Relaxed structures from a DFT study of an adatom of Ti on free-standing monolayer SnO

They can include metastable forms and reference structures, such as a clean host or a free molecule. Learned potentials proposed many of the starting structures, and made any amorphous part.

A slab (O50Sn50Ti, charge -2), relaxed in r2SCAN+rVV10:
101
Lattice="18.7767 0 0 0 18.7767 0 0 0 18" pbc="T T F"
Sn 16.749 16.738 6.831
Sn 12.838 12.959 7.149
Sn 17.012 1.88 7.22
Sn 16.756 13.099 7.187
Sn 1.963 16.735 7.156
Sn 13.087 16.875 7.152
Sn 1.725 1.75 7.327
O 18.73 16.174 7.432
Sn 5.574 1.858 7.494
Sn 5.465 5.558 7.51
Sn 1.845 5.781 7.485
Sn 9.315 9.195 7.492
Sn 13.093 9.305 7.484
Sn 16.911 9.491 7.547
Sn 1.882 13.242 7.548
Sn 9.427 13.27 7.529
Sn 9.424 5.453 7.607
Sn 13.335 5.542 7.633
Sn 16.915 5.784 7.609
Sn 5.684 9.433 7.556
Sn 1.883 9.581 7.586
Sn 5.774 13.221 7.578
Sn 5.732 16.956 7.579
Sn 9.49 17.103 7.588
O 17.415 18.608 7.567
Sn 9.472 1.935 7.679
Sn 13.36 1.675 7.854
O 14.788 12.716 7.865
O 12.701 14.97 7.883
O 16.583 14.927 8.257
O 14.821 17.101 8.347
O 1.775 3.758 8.393
O 1.679 18.498 8.424
O 3.511 1.741 8.508
O 9.34 11.164 8.451
O 18.737 1.834 8.629
O 17.022 3.906 8.636
O 7.348 5.476 8.594
O 5.554 7.47 8.619
O 11.124 9.165 8.63
O 15.003 9.504 8.64
O 12.866 11.131 8.594
O 16.938 11.423 8.609
O 2.023 15.131 8.627
O 11.515 17.302 8.575
O 15.473 1.712 8.675
O 7.492 2.013 8.657
O 5.393 3.657 8.693
O 11.452 5.507 8.706
O 0.079 5.82 8.718
O 13.201 7.521 8.729
O 1.943 7.708 8.698
O 18.774 9.513 8.732
O 3.852 9.552 8.718
O 5.834 11.336 8.72
O 3.858 13.159 8.656
O 0.036 13.327 8.68
O 9.552 15.272 8.723
O 3.923 16.936 8.695
O 5.626 0.137 8.752
O 9.328 0.104 8.806
O 13.405 3.607 8.791
O 3.623 5.647 8.768
O 9.339 7.229 8.78
O 16.9 7.64 8.809
O 7.531 9.236 8.778
O 1.88 11.386 8.824
O 11.139 13.086 8.796
O 7.711 13.256 8.811
O 5.75 15.033 8.751
O 7.514 17.002 8.804
O 11.291 1.886 8.88
O 15.09 5.678 8.909
O 9.43 3.803 8.993
Sn 18.463 15.322 9.343
Sn 18.514 18.562 9.405
O 13.396 0.504 9.602
Sn 14.868 11.504 9.58
Sn 3.518 3.649 9.746
Sn 11.559 15.075 9.658
Sn 3.554 18.731 9.749
Sn 0.052 3.745 9.753
Sn 7.43 7.346 9.846
Sn 11.13 11.16 9.787
Sn 7.656 11.262 9.845
Sn 3.795 15.095 9.838
Sn 7.473 0.115 9.921
Sn 15.291 3.63 9.901
Sn 7.38 3.744 9.896
Sn 11.285 7.403 9.864
Sn 3.755 7.584 9.861
Sn 0.049 7.668 9.901
Sn 15.028 7.653 9.931
Sn 3.832 11.385 9.889
Sn 18.698 11.511 9.865
Sn 7.662 15.141 9.929
Sn 15.333 18.533 9.865
Sn 11.421 3.725 9.997
Sn 15.293 15.441 9.978
Sn 11.381 0.033 10.093
Ti 17.248 17.093 11.169

A slab (O50Sn50Ti, charge -2), relaxed in HSE06:
101
Lattice="18.8887 0 0 0 18.8887 0 0 0 18" pbc="T T F"
Sn 16.948 16.777 6.859
Sn 16.723 13.192 6.995
Sn 1.911 16.94 7.047
Sn 17.144 1.821 7.202
Sn 12.814 13.003 7.161
Sn 13.162 16.881 7.153
Sn 1.743 1.801 7.34
Sn 1.8 5.83 7.439
Sn 5.638 1.976 7.514
Sn 5.551 5.596 7.522
Sn 16.922 5.752 7.541
Sn 9.404 9.223 7.533
Sn 13.202 9.462 7.515
Sn 16.952 9.579 7.455
Sn 1.941 13.332 7.53
O 0.028 16.203 7.498
O 17.61 18.658 7.547
Sn 9.562 5.5 7.628
Sn 13.42 5.552 7.618
Sn 5.753 9.408 7.578
Sn 1.796 9.555 7.572
Sn 5.744 13.192 7.595
Sn 9.404 13.292 7.573
Sn 9.491 17.166 7.575
Sn 9.536 1.917 7.675
O 14.833 12.751 7.703
Sn 5.639 17.065 7.7
Sn 13.426 1.6 7.817
O 12.716 14.995 7.907
O 2.526 15.278 8.157
O 16.763 14.878 8.274
O 14.911 17.112 8.345
O 1.71 3.818 8.359
O 17.186 11.652 8.392
O 3.53 1.869 8.479
O 9.368 11.189 8.479
O 11.559 17.393 8.495
O 1.752 18.614 8.488
O 15.563 1.611 8.591
O 18.849 1.821 8.645
O 17.073 3.876 8.594
O 7.498 5.506 8.561
O 18.861 5.857 8.604
O 13.355 7.629 8.647
O 18.731 9.432 8.6
O 3.811 12.958 8.561
O 9.301 0.051 8.747
O 5.657 0.282 8.748
O 7.592 2.09 8.665
O 13.477 3.521 8.713
O 3.604 5.684 8.669
O 5.624 7.429 8.684
O 16.838 7.617 8.655
O 1.886 7.722 8.721
O 11.241 9.259 8.651
O 3.902 9.502 8.678
O 15.144 9.698 8.664
O 5.929 11.307 8.697
O 12.947 11.285 8.692
O 5.465 3.752 8.764
O 11.634 5.549 8.767
O 9.503 7.254 8.832
O 7.617 9.197 8.799
O 5.679 14.993 8.783
O 9.546 15.389 8.759
O 7.432 17.068 8.818
O 11.342 1.809 8.881
O 15.104 5.621 8.939
O 1.796 11.201 8.903
O 11.092 13.154 8.856
O 7.738 13.307 8.869
O 9.591 3.834 8.972
O 0.465 13.544 9.051
O 4.17 17.133 9.169
Sn 18.497 15.391 9.44
Sn 18.68 18.659 9.395
Sn 15.006 11.678 9.515
O 13.486 0.436 9.577
Sn 3.515 3.747 9.712
Sn 0 3.787 9.702
Sn 11.531 15.135 9.656
Sn 3.615 0.115 9.844
Sn 15.343 3.598 9.849
Sn 3.744 7.588 9.832
Sn 18.796 7.677 9.804
Sn 11.166 11.227 9.832
Sn 18.798 11.618 9.838
Sn 3.784 15.162 9.82
Sn 15.425 18.607 9.792
Sn 7.493 0.118 9.897
Sn 7.513 3.801 9.895
Sn 7.532 7.342 9.865
Sn 11.442 7.466 9.863
Sn 15.114 7.68 9.884
Sn 3.759 11.304 9.865
Sn 7.68 11.278 9.862
Sn 7.62 15.202 9.938
Sn 11.538 3.689 9.973
Sn 15.383 15.488 9.984
Sn 11.468 18.857 10.049
Ti 17.337 17.196 11.141

A slab (O50Sn50Ti, charge -2, net moment 4 μB), relaxed in HSE06:
101
Lattice="18.8887 0 0 0 18.8887 0 0 0 18" pbc="T T F"
Sn 13.115 2.025 6.745
Sn 13.044 12.983 6.739
Sn 16.9 13.233 6.836
Sn 16.866 1.815 6.886
Sn 9.519 2.03 6.921
Sn 5.431 5.532 6.918
Sn 17.187 5.626 6.923
Sn 9.264 5.76 6.877
Sn 13.297 5.776 6.923
Sn 9.221 9.291 6.885
Sn 13.265 9.348 6.902
Sn 5.432 9.473 6.917
Sn 17.188 9.518 6.919
Sn 9.411 13.056 6.935
Sn 13.143 16.922 6.869
Sn 1.931 16.995 6.887
Sn 16.652 16.954 6.901
Sn 1.794 1.636 6.988
Sn 5.714 1.767 6.967
Sn 1.857 5.527 6.965
Sn 1.918 9.542 6.953
Sn 5.73 13.34 6.98
Sn 1.892 13.454 6.985
Sn 5.922 17.031 7.008
Sn 9.618 17.008 6.97
O 12.865 0.134 7.549
O 14.994 12.774 7.572
O 12.845 14.853 7.621
O 14.984 2.261 7.721
O 18.702 16.964 7.718
O 11.228 5.874 7.847
O 11.205 9.223 7.845
O 5.347 7.487 7.932
O 9.616 0.131 8.029
O 17.198 3.675 7.985
O 7.259 5.651 8.038
O 15.357 5.704 8.03
O 1.932 7.533 7.969
O 17.23 7.601 8.026
O 15.308 9.457 7.996
O 17.217 11.44 8.036
O 1.936 11.539 8.023
O 9.533 14.998 7.993
O 3.969 17.018 7.994
O 3.733 1.646 8.053
O 7.647 1.939 8.083
O 11.34 2.238 8.097
O 1.821 3.534 8.05
O 5.55 3.602 8.112
O 9.331 3.988 8.063
O 7.217 9.357 8.07
O 9.247 11.052 8.074
O 5.551 11.445 8.053
O 11.184 12.855 8.115
O 3.807 13.473 8.098
O 16.817 15.056 8.068
O 16.779 18.826 8.083
O 18.869 1.608 8.212
O 3.64 5.469 8.218
O 0.11 5.604 8.223
O 9.156 7.527 8.193
O 13.351 7.568 8.178
O 0.166 9.531 8.181
O 13.115 11.024 8.191
O 7.602 13.15 8.173
O 0.094 13.448 8.19
O 5.887 15.183 8.192
O 7.819 17.044 8.215
O 11.384 16.963 8.214
O 1.85 18.638 8.248
O 5.857 18.875 8.224
O 13.19 4.179 8.267
O 3.684 9.543 8.251
O 1.901 15.356 8.25
O 14.769 16.927 8.304
Sn 11.531 0.116 9.13
Sn 15.09 11.357 9.108
Sn 11.448 14.923 9.141
Sn 18.763 15.297 9.148
Sn 7.489 3.803 9.228
Sn 15.119 3.79 9.155
Sn 11.289 4.034 9.227
Sn 7.247 7.5 9.217
Sn 11.25 7.546 9.17
Sn 15.309 7.583 9.198
Sn 11.219 11.052 9.216
Sn 7.434 11.236 9.246
Sn 18.722 18.633 9.16
Sn 7.801 0.074 9.292
Sn 3.685 3.551 9.263
Sn 18.88 3.593 9.275
Sn 3.661 7.509 9.252
Sn 0.112 7.572 9.254
Sn 0.069 11.501 9.261
Sn 3.74 11.501 9.263
Sn 7.777 15.085 9.298
Sn 3.88 15.263 9.292
Sn 3.847 18.768 9.286
Sn 15.435 15.392 9.74
Sn 15.405 18.462 9.749
Ti 17.541 16.94 11.261

A slab (O50Sn50Ti, charge -2, net moment 2 μB), relaxed in HSE06:
101
Lattice="18.8887 0 0 0 18.8887 0 0 0 18" pbc="T T F"
Sn 13.15 2.025 6.773
Sn 13.052 12.985 6.756
Sn 16.88 1.814 6.926
Sn 9.56 2.047 6.939
Sn 5.448 5.531 6.941
Sn 9.3 5.773 6.896
Sn 13.327 5.8 6.949
Sn 9.236 9.298 6.908
Sn 13.286 9.375 6.926
Sn 5.445 9.464 6.941
Sn 17.209 9.546 6.948
Sn 16.927 13.243 6.853
Sn 13.157 16.914 6.883
Sn 16.662 16.95 6.915
Sn 1.957 17.017 6.893
Sn 1.79 1.654 7.01
Sn 5.736 1.797 6.983
Sn 1.856 5.534 6.996
Sn 17.203 5.647 6.953
Sn 1.942 9.549 6.98
Sn 9.406 13.065 6.956
Sn 5.747 13.351 7.002
Sn 1.933 13.467 7.009
Sn 9.631 17.025 6.987
Sn 5.944 17.064 7.025
O 12.885 0.127 7.558
O 15.017 12.782 7.566
O 12.854 14.848 7.647
O 18.731 16.968 7.699
O 15.003 2.251 7.781
O 11.262 5.896 7.87
O 11.224 9.245 7.867
O 9.644 0.15 8.049
O 17.207 3.689 8.005
O 7.293 5.654 8.046
O 1.943 7.539 7.998
O 5.362 7.474 7.962
O 15.326 9.492 8.023
O 1.975 11.547 8.043
O 9.531 15.014 8.005
O 3.998 17.053 8.014
O 3.741 1.672 8.055
O 7.682 1.965 8.088
O 11.384 2.246 8.122
O 1.809 3.539 8.086
O 5.572 3.614 8.15
O 9.377 4.001 8.083
O 15.382 5.73 8.067
O 17.247 7.633 8.052
O 7.227 9.349 8.094
O 9.247 11.056 8.097
O 5.565 11.443 8.062
O 17.247 11.471 8.07
O 11.173 12.867 8.132
O 3.838 13.489 8.133
O 16.85 15.058 8.1
O 16.79 18.804 8.117
O 5.878 0.026 8.243
O 18.855 1.608 8.243
O 3.644 5.463 8.235
O 9.183 7.537 8.217
O 13.378 7.597 8.201
O 0.19 9.553 8.205
O 13.125 11.061 8.21
O 7.605 13.16 8.206
O 0.148 13.466 8.22
O 5.909 15.21 8.199
O 11.395 16.965 8.229
O 7.834 17.076 8.238
O 13.223 4.202 8.289
O 0.112 5.622 8.264
O 3.706 9.536 8.283
O 1.939 15.384 8.263
O 14.791 16.912 8.307
O 1.862 18.659 8.261
Sn 11.559 0.117 9.146
Sn 15.106 11.392 9.128
Sn 7.526 3.816 9.246
Sn 15.142 3.809 9.188
Sn 11.325 4.046 9.249
Sn 7.27 7.496 9.238
Sn 11.274 7.566 9.193
Sn 15.33 7.614 9.226
Sn 11.224 11.068 9.236
Sn 11.448 14.927 9.157
Sn 18.8 15.318 9.153
Sn 18.736 18.623 9.167
Sn 7.825 0.105 9.308
Sn 3.693 3.556 9.287
Sn 18.878 3.605 9.31
Sn 3.675 7.505 9.279
Sn 0.126 7.595 9.284
Sn 7.438 11.237 9.269
Sn 0.104 11.521 9.289
Sn 3.768 11.503 9.287
Sn 7.786 15.108 9.317
Sn 3.91 15.293 9.31
Sn 3.866 18.8 9.298
Sn 15.454 15.376 9.759
Sn 15.408 18.449 9.774
Ti 17.577 16.939 11.244

A slab (O50Sn50Ti), relaxed in r2SCAN+rVV10:
101
Lattice="18.7767 0 0 0 18.7767 0 0 0 18" pbc="T T F"
Sn 17.3 15.529 6.821
Sn 1.072 16.739 8.112
Sn 16.867 5.545 8.246
Sn 1.806 5.404 8.326
Sn 13.156 5.779 8.278
Sn 17.018 9.465 8.262
Sn 9.251 12.98 8.33
Sn 5.482 13.122 8.303
Sn 9.377 16.807 8.313
Sn 5.639 17.042 8.338
Sn 16.773 1.7 8.39
Sn 13.107 1.811 8.355
Sn 5.824 2.041 8.363
Sn 9.537 1.956 8.36
Sn 5.627 5.549 8.437
Sn 9.51 5.797 8.397
Sn 1.877 9.313 8.363
Sn 5.468 9.252 8.407
Sn 9.299 9.387 8.4
Sn 13.256 9.581 8.356
Sn 1.823 13.202 8.428
Sn 13.171 13.11 8.517
Sn 1.864 1.618 8.578
Sn 13.19 16.637 8.56
Sn 17.096 13.49 8.84
O 13.105 3.809 9.321
O 16.924 7.475 9.314
O 16.401 18.512 9.297
O 5.923 0.195 9.411
O 3.905 1.913 9.41
O 1.809 7.367 9.428
O 11.314 9.527 9.407
O 9.273 14.863 9.432
O 5.572 15.017 9.407
O 1.84 15.23 9.43
Ti 16.842 16.695 9.384
O 9.455 18.741 9.404
O 16.783 3.721 9.476
O 9.63 3.912 9.479
O 3.629 5.418 9.517
O 18.709 5.504 9.469
O 7.622 5.695 9.501
O 14.982 5.682 9.451
O 13.287 7.74 9.462
O 7.321 9.295 9.541
O 18.772 9.34 9.539
O 15.251 9.535 9.494
O 1.839 11.225 9.516
O 5.447 11.207 9.455
O 17.115 11.459 9.454
O 7.351 13.042 9.48
O 11.153 12.972 9.469
O 7.532 16.866 9.517
O 11.344 1.827 9.642
O 14.892 1.867 9.608
O 7.771 2.047 9.586
O 1.704 3.524 9.578
O 11.421 5.86 9.591
O 5.499 7.34 9.641
O 9.22 11.161 9.647
O 3.649 13.198 9.554
O 11.192 16.718 9.595
O 13.139 18.583 9.569
O 18.435 1.636 9.732
O 9.434 7.644 9.687
O 3.649 9.273 9.664
O 15.177 13.243 9.733
O 4.039 17.148 9.715
O 5.753 3.804 9.753
O 13.282 11.325 9.754
O 0.182 13.27 9.938
O 13.011 14.786 9.86
O 18.668 17.145 9.931
O 14.947 16.529 9.952
O 1.97 0.42 10.316
O 17.058 15.069 10.436
Sn 14.941 3.815 10.632
Sn 18.726 7.393 10.606
Sn 15.139 7.574 10.596
Sn 7.399 14.97 10.622
Sn 3.771 15.242 10.623
Sn 7.65 0.039 10.652
Sn 3.723 3.637 10.735
Sn 18.616 3.663 10.708
Sn 11.403 3.855 10.682
Sn 3.604 7.336 10.731
Sn 11.4 7.702 10.709
Sn 7.305 11.214 10.701
Sn 11.194 11.234 10.741
Sn 3.678 11.275 10.717
Sn 11.225 18.665 10.709
Sn 14.883 0.012 10.787
Sn 4.039 0.149 10.848
Sn 7.709 3.857 10.755
Sn 7.465 7.491 10.761
Sn 0.078 11.183 10.777
Sn 15.219 11.273 10.77
Sn 11.027 14.852 10.753
Sn 0.363 15.096 11.108
Sn 0.13 0.143 11.164
Sn 14.795 14.815 11.179

A slab (O50Sn50Ti), relaxed in HSE06:
101
Lattice="18.8887 0 0 0 18.8887 0 0 0 18" pbc="T T F"
Sn 17.385 15.618 6.833
Sn 1.042 16.818 8.097
Sn 1.813 5.444 8.346
Sn 16.966 5.582 8.268
Sn 13.233 5.829 8.298
Sn 17.117 9.515 8.285
Sn 5.511 13.212 8.328
Sn 9.422 16.91 8.341
Sn 16.868 1.703 8.414
Sn 13.174 1.851 8.369
Sn 9.592 1.978 8.379
Sn 5.866 2.061 8.38
Sn 5.66 5.592 8.446
Sn 9.569 5.846 8.408
Sn 5.496 9.321 8.418
Sn 1.88 9.372 8.381
Sn 9.353 9.453 8.414
Sn 13.336 9.644 8.378
Sn 9.299 13.063 8.354
Sn 1.825 13.291 8.446
Sn 5.686 17.153 8.376
Sn 13.234 13.187 8.536
Sn 1.897 1.651 8.584
Sn 13.264 16.738 8.574
Sn 17.2 13.563 8.857
O 13.173 3.847 9.328
O 17.022 7.518 9.33
O 16.476 18.625 9.323
O 5.975 0.214 9.42
O 3.939 1.942 9.414
O 1.817 7.418 9.442
O 11.383 9.594 9.413
O 9.326 14.952 9.448
O 5.602 15.1 9.44
O 1.837 15.331 9.432
Ti 16.932 16.808 9.407
O 9.505 18.859 9.416
O 16.876 3.755 9.491
O 9.696 3.954 9.48
O 3.648 5.455 9.521
O 18.82 5.542 9.477
O 7.671 5.743 9.498
O 15.064 5.724 9.459
O 13.37 7.801 9.476
O 7.354 9.356 9.543
O 18.878 9.396 9.549
O 15.349 9.598 9.51
O 1.842 11.292 9.526
O 5.474 11.282 9.463
O 17.218 11.538 9.467
O 11.213 13.048 9.486
O 7.396 13.121 9.494
O 7.577 16.967 9.546
O 11.41 1.845 9.647
O 14.964 1.891 9.617
O 7.827 2.08 9.598
O 1.714 3.552 9.585
O 11.489 5.917 9.598
O 5.528 7.387 9.637
O 3.658 13.278 9.555
O 11.251 16.819 9.602
O 13.21 18.689 9.568
O 18.538 1.655 9.74
O 9.489 7.705 9.69
O 3.67 9.333 9.662
O 9.269 11.226 9.657
O 15.277 13.327 9.738
O 5.794 3.844 9.755
O 13.367 11.4 9.76
O 4.1 17.259 9.758
O 13.083 14.874 9.868
O 15.046 16.615 9.947
O 18.75 17.266 9.921
O 0.177 13.352 9.952
O 1.988 0.436 10.307
O 17.17 15.174 10.425
Sn 15.028 3.85 10.631
Sn 18.838 7.439 10.608
Sn 15.228 7.625 10.6
Sn 7.444 15.056 10.634
Sn 3.788 15.343 10.628
Sn 7.698 0.055 10.658
Sn 3.757 3.675 10.73
Sn 18.726 3.685 10.704
Sn 7.755 3.899 10.748
Sn 11.466 3.897 10.678
Sn 3.628 7.391 10.723
Sn 7.506 7.545 10.75
Sn 11.462 7.76 10.707
Sn 3.693 11.348 10.71
Sn 7.343 11.283 10.699
Sn 11.253 11.302 10.74
Sn 11.29 18.782 10.701
Sn 14.948 0.031 10.783
Sn 0.075 11.252 10.777
Sn 15.31 11.348 10.769
Sn 11.093 14.948 10.756
Sn 4.051 0.168 10.855
Sn 0.147 0.154 11.15
Sn 0.356 15.185 11.098
Sn 14.883 14.903 11.167

A slab (O50Sn50Ti, charge +2, net moment 2 μB), relaxed in HSE06:
101
Lattice="18.8887 0 0 0 18.8887 0 0 0 18" pbc="T T F"
Sn 5.82 16.746 7.208
Sn 1.967 17.02 7.184
Sn 5.646 1.867 7.258
Sn 1.681 13.222 7.315
Sn 9.39 1.918 7.358
Sn 16.982 9.213 7.412
Sn 1.878 9.37 7.411
Sn 16.96 13.085 7.383
Sn 5.654 13.222 7.375
Sn 9.646 13.209 7.444
Sn 13.422 13.193 7.434
Sn 9.534 16.854 7.361
Sn 17.204 17.045 7.375
Sn 1.939 1.91 7.539
Sn 2.008 5.69 7.543
Sn 5.693 5.832 7.451
Sn 9.295 5.791 7.483
Sn 13.241 9.254 7.455
Sn 9.482 9.609 7.508
Sn 5.648 9.655 7.47
Sn 13.079 5.594 7.629
Sn 17.06 5.4 7.66
Sn 13.328 17.323 7.672
Sn 13.139 2.025 7.852
O 3.816 16.764 8.147
O 17.01 15.157 8.328
O 5.723 18.65 8.26
Sn 16.933 1.795 8.399
O 5.655 3.772 8.395
O 13.414 11.249 8.419
O 1.745 11.313 8.439
O 7.639 13.198 8.365
O 1.453 15.385 8.411
O 9.353 18.811 8.402
O 7.463 1.808 8.459
O 9.261 3.79 8.515
O 16.921 11.204 8.527
O 3.454 13.377 8.485
O 7.64 16.775 8.498
O 1.956 18.66 8.545
O 3.866 1.725 8.607
O 17.036 7.348 8.635
O 5.726 7.798 8.59
O 9.324 7.753 8.629
O 15.127 9.221 8.638
O 18.835 9.332 8.575
O 3.732 9.556 8.614
O 7.56 9.775 8.614
O 18.758 13.166 8.602
O 11.331 17.017 8.602
O 15.554 17.489 8.639
O 2.129 3.803 8.665
O 15.093 5.517 8.684
O 0.138 5.566 8.742
O 11.068 5.736 8.723
O 3.935 5.79 8.734
O 1.934 7.566 8.721
O 11.425 9.445 8.663
O 5.519 11.563 8.722
O 11.733 13.326 8.669
O 5.67 14.969 8.658
O 9.619 14.98 8.672
O 13.546 15.473 8.697
O 11.143 1.908 8.768
O 7.469 5.77 8.757
O 13.174 7.405 8.795
O 9.682 11.493 8.772
O 15.176 13.254 8.8
O 0.32 1.875 8.998
O 12.978 3.899 9.004
O 13.063 0.077 9.094
O 17.091 3.728 9.207
O 18.223 17.405 9.249
O 14.858 2.074 9.294
Sn 3.724 15.148 9.613
Sn 3.957 18.681 9.553
Sn 7.491 18.776 9.562
Sn 7.442 3.734 9.697
Sn 18.831 11.224 9.708
Sn 3.591 11.457 9.727
Sn 7.636 15 9.728
Sn 15.292 15.111 9.732
Sn 18.784 15.071 9.745
Sn 3.965 3.788 9.774
Sn 0.026 7.509 9.837
Sn 3.845 7.697 9.84
Sn 7.512 7.743 9.827
Sn 15.145 11.144 9.767
Sn 11.567 11.36 9.802
Sn 7.578 11.531 9.795
Sn 11.492 15.167 9.808
Sn 10.996 3.855 9.925
Sn 15.135 7.432 9.853
Sn 11.226 7.603 9.873
Sn 10.986 18.872 9.852
Sn 0.277 3.846 10.072
Sn 0.553 0.119 10.207
Sn 14.951 4.025 10.218
Ti 16.474 17.952 10.198
O 17.117 0.747 10.28
Sn 14.162 0.708 10.816

A slab (O50Sn50Ti, charge +2, net moment 2 μB), relaxed in HSE06:
101
Lattice="18.8887 0 0 0 18.8887 0 0 0 18" pbc="T T F"
Sn 5.678 1.847 7.242
Sn 5.81 16.739 7.196
Sn 1.954 17.035 7.181
Sn 1.678 13.192 7.3
Sn 9.417 1.887 7.357
Sn 5.708 5.803 7.44
Sn 17 9.192 7.399
Sn 1.874 9.311 7.404
Sn 13.249 9.27 7.435
Sn 16.981 13.077 7.39
Sn 5.613 13.199 7.364
Sn 9.609 13.187 7.444
Sn 13.437 13.201 7.448
Sn 9.526 16.803 7.362
Sn 17.201 17.038 7.392
Sn 1.928 1.904 7.527
Sn 2.003 5.635 7.535
Sn 9.309 5.789 7.473
Sn 5.622 9.62 7.464
Sn 9.463 9.61 7.492
Sn 17.032 5.37 7.639
Sn 13.064 5.599 7.609
Sn 13.324 17.268 7.681
Sn 13.114 1.987 7.85
O 3.808 16.794 8.139
O 17.032 15.148 8.344
O 5.74 18.648 8.255
Sn 16.895 1.774 8.391
O 5.691 3.744 8.387
O 13.432 11.247 8.433
O 1.743 11.278 8.394
O 7.593 13.172 8.356
O 1.468 15.405 8.42
O 9.367 18.758 8.388
O 7.503 1.784 8.453
O 9.29 3.782 8.492
O 16.956 11.185 8.519
O 3.426 13.364 8.489
O 7.624 16.746 8.491
O 1.943 18.684 8.54
O 3.878 1.718 8.569
O 17.032 7.318 8.611
O 5.721 7.764 8.584
O 9.322 7.763 8.617
O 15.148 9.216 8.612
O 18.849 9.286 8.581
O 3.707 9.502 8.623
O 11.418 9.462 8.628
O 7.531 9.76 8.597
O 18.785 13.159 8.61
O 11.718 13.301 8.649
O 5.633 14.961 8.626
O 11.329 16.943 8.601
O 2.124 3.773 8.691
O 0.109 5.51 8.712
O 15.062 5.513 8.67
O 3.948 5.741 8.713
O 7.489 5.757 8.747
O 11.071 5.752 8.726
O 1.927 7.491 8.716
O 5.475 11.532 8.707
O 9.584 14.935 8.699
O 13.562 15.415 8.707
O 15.55 17.455 8.662
O 11.137 1.867 8.795
O 13.17 7.426 8.768
O 9.65 11.482 8.777
O 15.213 13.231 8.808
O 0.275 1.873 8.969
O 12.953 3.883 8.96
O 13.047 0.018 9.095
O 17.033 3.708 9.197
O 14.812 2.043 9.298
O 18.222 17.411 9.263
Sn 3.961 18.685 9.538
Sn 3.687 15.152 9.596
Sn 7.505 18.75 9.555
Sn 7.472 3.717 9.685
Sn 18.849 11.194 9.698
Sn 3.565 11.422 9.718
Sn 7.589 14.974 9.723
Sn 15.309 15.088 9.749
Sn 3.985 3.752 9.763
Sn 15.129 7.426 9.83
Sn 0.015 7.454 9.824
Sn 3.84 7.639 9.834
Sn 7.511 7.729 9.816
Sn 15.168 11.127 9.761
Sn 11.556 11.35 9.79
Sn 7.546 11.508 9.787
Sn 11.465 15.118 9.818
Sn 18.803 15.06 9.751
Sn 11 3.851 9.917
Sn 11.228 7.623 9.856
Sn 10.98 18.82 9.856
Sn 0.244 3.817 10.062
Sn 0.543 0.131 10.201
Sn 14.927 4.009 10.199
Ti 16.472 17.946 10.215
O 17.088 0.749 10.281
Sn 14.133 0.671 10.819

A slab (O50Sn50Ti, charge +1, net moment 1 μB), relaxed in HSE06:
101
Lattice="18.8887 0 0 0 18.8887 0 0 0 18" pbc="T T F"
Sn 5.809 16.707 7.249
Sn 1.968 16.943 7.195
Sn 5.634 1.806 7.278
Sn 9.352 1.875 7.363
Sn 5.692 5.815 7.431
Sn 1.632 13.208 7.412
Sn 5.664 13.213 7.408
Sn 9.532 16.834 7.372
Sn 17.189 16.986 7.362
Sn 1.96 1.858 7.489
Sn 2.03 5.733 7.493
Sn 9.275 5.753 7.483
Sn 13.238 9.227 7.513
Sn 16.949 9.167 7.507
Sn 1.866 9.397 7.452
Sn 9.494 9.588 7.514
Sn 5.657 9.678 7.461
Sn 16.957 13.04 7.455
Sn 9.666 13.205 7.453
Sn 13.434 13.191 7.467
Sn 13.063 5.569 7.641
Sn 13.333 17.276 7.595
Sn 17.037 5.414 7.675
Sn 13.121 1.998 7.788
O 3.809 16.684 8.171
Sn 16.923 1.822 8.284
O 16.992 15.111 8.347
O 5.698 18.601 8.297
O 5.644 3.741 8.371
O 7.658 13.189 8.377
O 9.349 18.774 8.414
O 7.437 1.756 8.49
O 2.155 3.815 8.536
O 9.196 3.765 8.492
O 5.73 7.803 8.537
O 13.395 11.227 8.473
O 1.724 11.287 8.549
O 3.45 13.337 8.528
O 1.438 15.329 8.457
O 7.632 16.743 8.521
O 1.968 18.597 8.504
O 3.856 1.693 8.611
O 9.309 7.729 8.625
O 18.824 9.29 8.619
O 3.766 9.592 8.606
O 7.569 9.767 8.607
O 16.896 11.143 8.601
O 13.544 15.404 8.644
O 11.356 16.967 8.559
O 15.506 17.42 8.574
O 11.091 1.911 8.739
O 15.052 5.48 8.707
O 0.195 5.63 8.679
O 11.028 5.693 8.723
O 3.954 5.795 8.719
O 1.991 7.605 8.721
O 15.085 9.178 8.729
O 11.408 9.418 8.7
O 18.722 13.124 8.701
O 11.716 13.305 8.671
O 5.676 14.931 8.709
O 9.621 14.969 8.689
O 7.44 5.76 8.754
O 17.004 7.316 8.761
O 13.131 7.363 8.817
O 9.686 11.474 8.758
O 5.552 11.567 8.755
O 15.174 13.214 8.84
O 13.044 0.089 8.92
O 0.413 1.852 8.947
O 12.932 3.873 9.02
O 14.91 2.117 9.107
O 17.226 3.735 9.075
O 18.198 17.357 9.205
Sn 3.908 18.649 9.567
Sn 7.494 18.732 9.588
Sn 7.408 3.712 9.689
Sn 3.934 3.779 9.725
Sn 3.723 15.11 9.655
Sn 15.273 15.112 9.744
Sn 3.875 7.703 9.817
Sn 7.495 7.733 9.804
Sn 15.115 11.124 9.828
Sn 18.804 11.19 9.788
Sn 11.557 11.348 9.815
Sn 3.614 11.444 9.766
Sn 7.597 11.517 9.797
Sn 7.656 14.975 9.751
Sn 18.734 15.138 9.793
Sn 11.515 15.168 9.794
Sn 11.053 18.876 9.827
Sn 10.958 3.787 9.929
Sn 15.097 7.359 9.917
Sn 0.065 7.472 9.861
Sn 11.192 7.552 9.881
Sn 0.313 3.826 9.97
O 17.177 0.773 10.139
Ti 16.317 18.057 10.141
Sn 0.486 0.094 10.161
Sn 14.786 3.926 10.215
Sn 14.052 0.782 10.805
